Relaxed structures from a DFT study of F on O's site in amorphous Ga-Zn oxide (Ga:Zn = 1:5)

They can include metastable forms and reference structures, such as a clean host or a free molecule. Learned potentials proposed many of the starting structures, and made any amorphous part.

A periodic cell (FGa12O77Zn60, charge +1), relaxed in r2SCAN:
150
Lattice="12.4633 0 0 0 12.4633 0 0 0 12.4633" pbc="T T T"
O 7.314 3.285 0.105
O 2.252 4.405 0.111
O 7.258 7.101 0.388
O 6.401 0.038 0.609
O 2.992 11.806 0.822
Zn 0.523 4.925 0.961
O 3.264 6.984 1.009
O 0.224 9.155 0.957
O 5.219 9.552 0.954
O 4.638 2.577 1.129
Zn 11.923 7.333 1.051
Zn 7.303 9.041 1.083
Zn 2.748 2.806 1.198
O 11.89 3.392 1.188
O 10.045 7.912 1.242
Zn 10.748 9.84 1.201
Zn 7.444 1.568 1.266
Zn 9.958 3.775 1.435
Zn 4.878 11.571 1.409
Zn 10.309 0.392 1.553
Zn 6.342 5.929 1.578
Ga 4.288 8.272 1.881
Zn 1.73 0.18 2.043
O 12.226 0.571 1.95
O 9.278 1.965 2.017
Zn 1.464 9.529 2.279
O 0.42 6.31 2.436
O 10.41 11.092 2.639
Zn 2.337 6.391 2.667
O 1.976 2.006 2.783
Zn 0.034 2.386 2.756
Zn 5.411 3.005 2.882
O 10.002 5.099 2.851
O 7.858 9.309 2.908
O 6.196 4.748 3.008
Zn 9.598 6.985 2.991
O 5.525 7.403 2.951
O 2.874 8.525 3.046
O 6.916 1.679 3.15
O 1.344 11.105 3.319
O 4.713 11.427 3.362
Zn 12.022 11.879 3.562
Zn 9.523 9.779 3.811
O 3.032 5.09 3.867
Ga 6.966 8.076 3.924
Zn 5.597 0.6 3.978
Zn 8.697 1.941 3.956
O 11.311 2.736 4.174
O 8.094 6.716 4.241
O 10.745 8.125 4.197
Zn 4.837 5.511 4.293
Zn 12.225 6.832 4.261
Zn 2.971 11.195 4.34
O 4.636 2.264 4.542
Ga 10.492 4.353 4.46
Zn 7.517 4.911 4.548
Zn 2.728 2.069 4.576
Zn 3.103 8.021 4.963
Zn 5.5 10.542 5.001
O 8.864 3.649 5.105
O 1.469 7.016 5.198
O 11.925 0.161 5.374
Zn 1.801 4.979 5.396
O 2.625 0.256 5.516
O 6.672 9.052 5.536
O 3.718 9.776 5.547
O 11.518 5.427 5.551
O 8.925 0.881 5.679
O 1.485 3.067 5.747
O 5.968 4.489 5.735
Zn 12.113 2.226 5.84
O 4.574 6.943 5.782
O 9.618 10.175 5.752
Zn 10.197 11.968 5.802
O 5.843 12.289 5.764
Zn 10.519 8.309 6.134
Zn 5.625 2.657 6.275
Zn 0.983 12.301 6.489
Zn 4.173 0.311 6.718
Ga 5.629 8.082 6.715
Zn 7.428 0.203 6.81
Zn 9.095 2.604 6.817
Zn 1.155 7.219 7.098
Zn 8.268 9.618 7.08
Zn 5.253 5.351 7.163
O 11 3.006 7.321
O 11.956 8.19 7.401
Zn 3.104 9.965 7.384
O 4.155 2.115 7.505
O 7.234 2.097 7.468
Zn 2.205 2.563 7.491
Zn 11.771 4.897 7.475
O 1.422 5.297 7.494
F 6.796 6.756 7.484
O 9.188 8.029 7.713
O 1.352 10.908 7.768
O 7.317 11.036 7.904
O 0.93 1.19 8.013
O 4.148 11.442 8.093
O 2.398 8.314 8.175
O 5.275 8.884 8.29
Zn 0.619 9.374 8.538
O 4.304 5.78 8.629
Ga 5.692 10.691 8.697
Zn 11.814 2.025 8.875
Ga 2.631 5.13 8.888
Zn 8.274 6.871 9
Zn 10.823 7.678 9.01
Zn 1.918 12.214 9.072
O 11.503 5.791 9.206
Zn 3.878 7.649 9.227
O 10.699 0.493 9.389
Zn 7.04 2.074 9.39
O 2.523 3.37 9.362
Zn 4.071 2.043 9.48
O 8.852 2.872 9.985
O 12.43 8.565 10.127
O 3.195 0.529 10.235
O 7.515 5.514 10.152
O 7.775 0.426 10.42
O 5.555 2.715 10.425
O 2.352 6.157 10.436
Zn 0.521 6.753 10.441
Ga 9.436 1.197 10.53
O 9.39 7.696 10.488
O 5.643 10.833 10.536
O 12.117 3.059 10.575
Zn 11.178 4.752 10.865
O 0.961 11.517 10.95
Zn 11.519 12.015 10.859
Zn 1.57 3.256 11.019
O 4.669 7.584 10.988
Zn 9.352 9.447 11.144
Ga 8.235 4.124 11.175
Zn 6.207 6.442 11.181
Zn 5.187 9.293 11.497
Ga 6.975 11.693 11.542
Zn 0.28 9.755 11.584
Ga 2.337 0.104 11.761
O 10.822 10.438 11.783
Ga 3.375 5.885 12.014
O 10.458 0.87 12.074
O 9.638 4.852 12.145
O 12.182 6.082 12.053
O 7.846 10.129 12.051
Ga 5.503 3.301 12.157
O 5.093 5.14 12.234
O 1.577 1.716 12.315
Zn 12.049 1.983 12.334
Zn 9.184 6.801 12.276

A periodic cell (FGa12O77Zn60, charge +1), relaxed in HSE06:
150
Lattice="12.4633 0 0 0 12.4633 0 0 0 12.4633" pbc="T T T"
O 7.303 3.288 0.1
O 2.24 4.397 0.116
O 7.257 7.096 0.396
O 6.398 0.033 0.605
O 2.983 11.811 0.809
O 5.203 9.552 0.948
Zn 0.51 4.924 0.957
O 3.273 6.972 1.004
Zn 11.931 7.333 1.049
O 0.235 9.151 0.951
O 4.641 2.586 1.123
Zn 7.292 9.042 1.085
Zn 2.75 2.794 1.189
O 11.883 3.39 1.191
O 10.052 7.904 1.243
Zn 10.758 9.825 1.201
Zn 7.435 1.569 1.266
Zn 9.955 3.774 1.445
Zn 4.869 11.569 1.406
Zn 10.316 0.391 1.556
Zn 6.338 5.941 1.601
Ga 4.287 8.264 1.868
Zn 1.724 0.183 2.036
O 12.225 0.57 1.961
O 9.273 1.954 2.019
Zn 1.473 9.532 2.273
O 0.425 6.307 2.433
O 10.422 11.082 2.637
Zn 2.338 6.394 2.668
O 1.978 2.004 2.779
Zn 0.034 2.383 2.753
Zn 5.417 3.006 2.877
O 10.001 5.096 2.861
O 5.538 7.423 2.931
O 7.869 9.305 2.904
O 6.189 4.753 3.024
Zn 9.601 6.984 3
O 2.877 8.512 3.032
O 6.91 1.679 3.146
O 1.355 11.103 3.31
O 4.714 11.439 3.36
Zn 12.032 11.868 3.561
Zn 9.529 9.781 3.815
O 3.029 5.098 3.876
Ga 6.969 8.083 3.916
Zn 5.592 0.609 3.988
Zn 8.686 1.94 3.956
O 11.327 2.747 4.18
O 8.084 6.72 4.237
O 10.749 8.123 4.201
Zn 4.831 5.476 4.321
Zn 12.23 6.83 4.262
Zn 2.975 11.196 4.339
O 4.636 2.271 4.542
Ga 10.496 4.35 4.462
Zn 2.728 2.066 4.574
Zn 7.517 4.918 4.561
Zn 3.116 8.018 4.954
Zn 5.496 10.553 5.002
O 8.868 3.65 5.099
O 1.476 7.02 5.194
O 11.93 0.154 5.373
Zn 1.796 4.979 5.399
O 2.628 0.253 5.516
O 11.52 5.425 5.547
O 6.67 9.06 5.518
O 3.719 9.774 5.545
O 8.925 0.878 5.682
Zn 12.117 2.232 5.845
O 1.493 3.065 5.752
O 5.975 4.485 5.755
O 4.593 6.947 5.777
O 9.631 10.183 5.755
Zn 10.205 11.979 5.819
O 5.846 12.296 5.766
Zn 10.529 8.321 6.137
Zn 5.618 2.656 6.284
Zn 0.988 12.297 6.487
Zn 4.172 0.307 6.723
Ga 5.639 8.094 6.698
Zn 7.426 0.208 6.814
Zn 9.086 2.607 6.807
Zn 1.171 7.217 7.091
Zn 8.291 9.627 7.087
Zn 5.28 5.377 7.176
O 10.995 3.012 7.322
O 11.969 8.187 7.394
Zn 3.11 9.975 7.386
O 4.149 2.108 7.507
O 7.233 2.095 7.478
Zn 2.203 2.556 7.495
Zn 11.766 4.902 7.475
O 1.422 5.298 7.501
F 6.81 6.772 7.476
O 9.2 8.035 7.722
O 1.355 10.91 7.769
O 7.33 11.036 7.908
O 0.911 1.195 8.005
O 4.175 11.432 8.084
O 2.409 8.317 8.169
O 5.292 8.883 8.274
Zn 0.635 9.36 8.524
O 4.292 5.78 8.622
Ga 5.707 10.684 8.691
Zn 11.793 2.024 8.874
Ga 2.629 5.129 8.892
Zn 8.284 6.874 9.011
Zn 10.835 7.684 9.009
Zn 1.86 12.225 9.086
O 11.497 5.795 9.206
Zn 3.897 7.647 9.213
O 10.685 0.491 9.394
Zn 7.046 2.072 9.403
O 2.521 3.372 9.362
Zn 4.061 2.033 9.481
O 8.848 2.87 10.006
O 12.442 8.566 10.12
O 3.173 0.518 10.225
O 7.513 5.518 10.163
O 7.782 0.422 10.433
O 5.547 2.697 10.428
O 2.347 6.141 10.442
Zn 0.519 6.752 10.443
Ga 9.434 1.198 10.54
O 9.39 7.703 10.49
O 5.651 10.837 10.524
O 12.112 3.06 10.575
Zn 11.173 4.756 10.864
O 0.944 11.525 10.95
Zn 11.495 12.004 10.864
Zn 1.563 3.255 11.016
O 4.677 7.6 10.974
Zn 9.333 9.455 11.139
Ga 8.23 4.129 11.182
Zn 6.197 6.441 11.2
Zn 5.174 9.308 11.493
Ga 6.968 11.693 11.541
Zn 0.274 9.754 11.578
Ga 2.329 0.102 11.753
O 10.815 10.425 11.782
Ga 3.36 5.867 12.018
O 7.831 10.128 12.049
O 10.463 0.866 12.073
Ga 5.499 3.302 12.149
O 9.631 4.85 12.145
O 12.179 6.08 12.051
O 5.074 5.131 12.217
O 1.574 1.71 12.308
Zn 12.046 1.994 12.33
Zn 9.181 6.801 12.275

A periodic cell (FGa12O77Zn60, charge -1), relaxed in r2SCAN:
150
Lattice="12.4633 0 0 0 12.4633 0 0 0 12.4633" pbc="T T T"
O 7.311 3.284 0.098
O 2.277 4.402 0.087
O 7.307 7.014 0.382
O 6.358 0.058 0.616
O 5.14 9.584 0.788
O 2.943 11.824 0.847
Zn 0.565 4.933 0.938
O 3.159 6.963 0.979
O 0.167 9.154 0.986
Zn 11.914 7.309 1.088
O 4.641 2.593 1.162
Zn 2.744 2.799 1.167
O 11.885 3.415 1.18
Zn 7.189 8.941 1.178
Zn 10.658 9.821 1.182
Zn 7.414 1.568 1.272
O 10.037 7.88 1.293
Zn 9.947 3.796 1.428
Zn 4.843 11.544 1.392
Zn 10.287 0.39 1.563
Zn 6.293 5.899 1.621
Ga 4.226 8.294 1.721
O 12.196 0.577 1.987
O 9.26 1.977 2.012
Zn 1.693 0.193 2.064
Zn 1.444 9.525 2.273
O 0.46 6.289 2.451
O 5.629 7.524 2.6
O 10.354 11.077 2.642
Zn 0.019 2.4 2.746
Zn 2.391 6.367 2.712
O 1.968 2.031 2.777
Zn 5.401 3.038 2.915
O 9.975 5.125 2.853
O 2.901 8.56 2.983
O 7.767 9.21 3.009
Zn 9.475 7.017 3.051
O 6.907 1.707 3.167
O 6.126 4.785 3.153
O 1.305 11.101 3.317
O 4.727 11.456 3.358
Zn 11.976 11.839 3.564
Zn 9.403 9.773 3.83
Zn 5.593 0.621 4.005
Zn 8.693 1.986 3.962
O 3.045 5.072 3.961
Ga 6.726 8.004 4.054
O 11.272 2.727 4.155
O 10.719 8.096 4.233
O 7.997 6.721 4.301
Zn 12.257 6.888 4.257
Zn 2.965 11.241 4.287
Ga 10.507 4.374 4.443
Zn 2.738 2.099 4.569
O 4.652 2.327 4.611
Zn 4.81 5.381 4.624
Zn 7.478 4.922 4.666
Zn 3.24 8.063 4.891
O 8.887 3.684 5.143
Zn 5.486 10.497 5.08
O 1.548 7.097 5.153
O 5.024 7.266 5.268
O 11.93 0.158 5.377
Zn 1.724 4.973 5.402
O 2.609 0.288 5.491
O 11.645 5.375 5.506
O 3.65 9.862 5.492
O 8.903 0.915 5.689
O 1.455 3.032 5.749
O 6.772 9.133 5.658
O 9.647 10.22 5.744
Zn 12.097 2.202 5.813
Zn 10.183 12.013 5.799
O 5.836 12.283 5.769
O 6.036 4.579 6.04
Zn 10.492 8.352 6.157
Zn 5.568 2.758 6.401
Zn 0.993 12.258 6.491
Zn 4.158 0.283 6.693
Zn 7.396 0.239 6.832
Ga 5.979 7.84 6.848
Zn 9.092 2.616 6.85
Zn 1.17 7.225 7.045
Zn 8.238 9.684 7.038
O 11.019 2.978 7.325
O 1.432 5.286 7.437
O 11.953 8.159 7.393
Zn 3.198 9.867 7.371
O 4.14 2.056 7.535
O 7.238 2.112 7.529
Zn 2.193 2.506 7.477
Zn 11.817 4.86 7.469
Zn 6.114 5.603 7.69
O 9.169 8.101 7.724
O 1.393 10.853 7.741
O 7.31 11.091 7.942
O 0.954 1.12 8.035
O 5.097 8.953 8.093
O 4.111 11.468 8.122
O 2.383 8.257 8.175
O 4.344 5.777 8.402
Zn 0.652 9.335 8.535
Ga 5.679 10.673 8.686
Ga 2.719 5.09 8.772
Zn 11.846 1.976 8.878
Zn 10.817 7.635 8.996
Zn 2.061 12.125 9.024
Zn 8.106 7.096 9.06
Zn 3.945 7.594 9.134
O 11.537 5.754 9.182
O 2.527 3.345 9.314
O 10.693 0.475 9.403
Zn 4.049 2.01 9.506
Zn 7.032 2.015 9.454
O 8.849 2.84 9.999
O 7.414 5.436 10.039
O 0.007 8.524 10.119
F 6.911 8.311 10.152
O 3.189 0.5 10.283
O 2.324 6.002 10.36
Zn 0.547 6.706 10.403
O 7.781 0.403 10.497
O 5.53 2.701 10.45
O 9.507 7.615 10.511
O 5.653 10.833 10.525
Ga 9.441 1.177 10.558
O 12.124 3.062 10.556
Zn 11.171 4.759 10.848
Zn 11.486 11.945 10.858
Zn 1.579 3.315 10.989
O 4.498 7.463 11.002
O 0.927 11.468 10.978
Ga 8.199 4.133 11.135
Zn 6.24 6.486 11.197
Zn 9.204 9.346 11.176
Zn 5.295 9.163 11.336
Zn 0.221 9.695 11.592
Ga 6.963 11.641 11.595
O 10.752 10.364 11.745
Ga 2.269 0.082 11.771
Ga 3.405 5.944 11.934
O 10.482 0.849 12.087
O 9.626 4.822 12.11
O 12.186 6.085 12.051
Ga 5.496 3.318 12.178
O 7.877 10.152 12.24
O 1.557 1.728 12.297
Zn 12.043 2.009 12.309
O 5.104 5.149 12.276
Zn 9.214 6.776 12.303

A periodic cell (FGa12O77Zn60, charge -1), relaxed in HSE06:
150
Lattice="12.4633 0 0 0 12.4633 0 0 0 12.4633" pbc="T T T"
O 7.305 3.286 0.092
O 2.274 4.402 0.087
O 7.304 7.012 0.383
O 6.354 0.049 0.612
O 5.129 9.574 0.791
O 2.937 11.83 0.837
Zn 0.559 4.934 0.929
O 3.176 6.95 0.981
O 0.187 9.149 0.976
Zn 11.923 7.31 1.085
O 4.647 2.607 1.156
Zn 2.75 2.798 1.159
O 11.881 3.416 1.178
Zn 7.192 8.941 1.182
Zn 10.682 9.809 1.187
Zn 7.402 1.568 1.27
O 10.046 7.876 1.29
Zn 9.944 3.794 1.434
Zn 4.838 11.536 1.392
Zn 10.297 0.393 1.563
Zn 6.291 5.902 1.623
Ga 4.233 8.279 1.724
O 12.197 0.58 1.997
O 9.255 1.965 2.014
Zn 1.691 0.202 2.056
Zn 1.459 9.534 2.267
O 0.459 6.284 2.448
O 5.64 7.531 2.604
O 10.37 11.071 2.641
Zn 0.021 2.403 2.739
Zn 2.386 6.37 2.715
O 1.972 2.035 2.772
Zn 5.405 3.04 2.917
O 9.969 5.118 2.861
O 2.903 8.545 2.974
O 7.779 9.204 3.011
Zn 9.487 7.014 3.06
O 6.898 1.7 3.161
O 6.134 4.785 3.152
O 1.319 11.106 3.308
O 4.727 11.456 3.358
Zn 11.989 11.836 3.565
Zn 9.415 9.778 3.831
Zn 5.587 0.618 4.013
Zn 8.675 1.977 3.961
O 3.057 5.083 3.965
Ga 6.74 8.005 4.055
O 11.295 2.743 4.16
O 10.726 8.1 4.232
O 8.002 6.723 4.308
Zn 12.257 6.875 4.262
Zn 2.97 11.242 4.293
Ga 10.502 4.369 4.446
Zn 2.737 2.093 4.567
O 4.65 2.321 4.606
Zn 4.824 5.393 4.617
Zn 7.48 4.926 4.672
Zn 3.246 8.066 4.887
O 8.884 3.673 5.132
O 1.552 7.091 5.149
Zn 5.478 10.499 5.094
O 5.031 7.272 5.264
O 11.932 0.153 5.38
Zn 1.753 4.973 5.412
O 2.61 0.285 5.495
O 11.611 5.386 5.512
O 3.643 9.862 5.497
O 8.901 0.906 5.691
O 6.772 9.132 5.654
O 9.652 10.225 5.747
Zn 12.104 2.211 5.817
O 1.467 3.034 5.753
Zn 10.191 12.018 5.82
O 5.834 12.284 5.773
O 6.036 4.572 6.039
Zn 10.496 8.359 6.158
Zn 5.561 2.754 6.398
Zn 0.995 12.257 6.493
Zn 4.156 0.278 6.703
Zn 7.39 0.238 6.837
Zn 9.083 2.612 6.838
Ga 5.985 7.839 6.841
Zn 1.177 7.222 7.037
Zn 8.242 9.685 7.033
O 11.013 2.98 7.324
O 1.43 5.286 7.44
O 11.959 8.157 7.385
Zn 3.199 9.877 7.381
O 4.137 2.053 7.535
O 7.237 2.106 7.536
Zn 2.193 2.5 7.483
Zn 11.805 4.868 7.465
Zn 6.099 5.587 7.69
O 9.174 8.104 7.726
O 1.39 10.857 7.748
O 7.311 11.087 7.945
O 0.939 1.127 8.032
O 5.105 8.95 8.086
O 4.125 11.462 8.124
O 2.386 8.257 8.168
O 4.327 5.771 8.396
Zn 0.656 9.322 8.519
Ga 5.683 10.663 8.685
Ga 2.708 5.094 8.778
Zn 11.826 1.977 8.877
Zn 10.818 7.639 8.993
Zn 2.013 12.135 9.042
Zn 8.105 7.111 9.07
Zn 3.955 7.589 9.118
O 11.531 5.761 9.181
O 2.526 3.35 9.313
O 10.681 0.474 9.408
Zn 4.044 2.011 9.505
Zn 7.038 2.011 9.464
O 8.846 2.835 10.018
O 7.417 5.436 10.044
O 0.012 8.53 10.115
F 6.898 8.306 10.156
O 3.178 0.5 10.275
O 2.316 5.995 10.365
Zn 0.54 6.712 10.404
O 7.787 0.395 10.507
O 5.527 2.692 10.451
O 9.504 7.63 10.514
O 5.655 10.828 10.521
Ga 9.438 1.174 10.566
O 12.124 3.067 10.554
Zn 11.167 4.764 10.846
Zn 11.477 11.944 10.863
Zn 1.578 3.319 10.987
O 4.486 7.465 10.996
O 0.924 11.48 10.973
Ga 8.197 4.136 11.137
Zn 6.233 6.486 11.199
Zn 9.209 9.364 11.175
Zn 5.278 9.166 11.342
Zn 0.225 9.702 11.585
Ga 6.955 11.636 11.594
Ga 2.271 0.087 11.766
O 10.759 10.366 11.752
Ga 3.403 5.944 11.93
O 12.183 6.085 12.047
O 10.489 0.851 12.084
O 9.62 4.822 12.107
Ga 5.495 3.323 12.169
O 7.869 10.151 12.236
O 1.558 1.726 12.293
Zn 12.043 2.023 12.302
O 5.097 5.147 12.261
Zn 9.211 6.778 12.299
